Computed properties of Zn2Pb4I11Br (Pm)

This crystal was modelled from CaPb2Br6 (R-3m; itself a constructed crystal) by replacing Ca by Sr, then replacing 91.7% of the Br by I in an ordered pattern, then replacing Sr by Zn.

How was it computed?
rVV10: plane-wave DFT (our DFT code), gave the structure
HSE06: hybrid DFT (our DFT code), at the rVV10 geometry

Computing times, on virtual CPUs of a shared AMD EPYC server
Method | k-points | One run
rVV10 (our DFT code) | 4×3×1 | 68 s on 2 CPUs
MGGAC (VASP) | 4×3×1 | not given
r2SCAN+rVV10 (our DFT code) | 4×3×1 | 28 s on 4 CPUs
HSE06 (our DFT code) | 3×2×1 | 88 s on 2 CPUs
DD-r2SCANH+SOC (our DFT code) | 3×2×1 | 3.4 min on 12 CPUs
One run is the wall time to compute the 18-atom cell from scratch, at fixed geometry with those k-points, plus any analysis of its bands, orbitals and charges, which differs between methods. One run of DD-r2SCANH+SOC (our DFT code) leaves out the run for its permittivity.

An atom moved by 1.8 Å as the cell relaxed, so its bonds may not be those that it was built with. Spin-orbit coupling is left out of the properties listed below, though the crystal holds I and Pb. The formation energy's elemental references include the Br2 molecule and the I2 molecule. The geometry comes from the rVV10 functional, which tends to make lattice constants too large, by up to about 3%.

Where are the atoms?
Monoclinic, Pm (No. 6), with a = 7.972 Å, b = 4.401 Å, c = 21.135 Å, β = 98.8°
Zn 1a (0.979, 0, 0.0802), 1b (0.516, 1/2, 0.9242)
I 1a (0.926, 0, 0.7638), 1b (0.420, 1/2, 0.7642), 1a (0.073, 0, 0.2360), 1b (0.578, 1/2, 0.2323), 1a (0.805, 0, 0.4247), 1b (0.308, 1/2, 0.4216), 1a (0.196, 0, 0.5749), 1b (0.689, 1/2, 0.5750), 1b (0.174, 1/2, 0.0790), 1a (0.323, 0, 0.9284), 1b (0.826, 1/2, 0.9184)
Br 1a (0.689, 0, 0.0810)
Pb 1b (0.055, 1/2, 0.6690), 1a (0.560, 0, 0.6702), 1b (0.937, 1/2, 0.3306), 1a (0.445, 0, 0.3265)

What does the calculation predict?
Band gap (eV): rVV10 gives 1.54, HSE06 gives 2.65
Formation energy (eV/atom): rVV10 gives −0.926
Volume per atom (Å³): rVV10 gives 40.71
Harmonic-mean electron mass (m_e): rVV10 gives 0.315

In rVV10 the gap is direct; the valence edge is mainly I p.

What is known of its stability?
At 0 K, rVV10 finds almost no stiffness against one strain.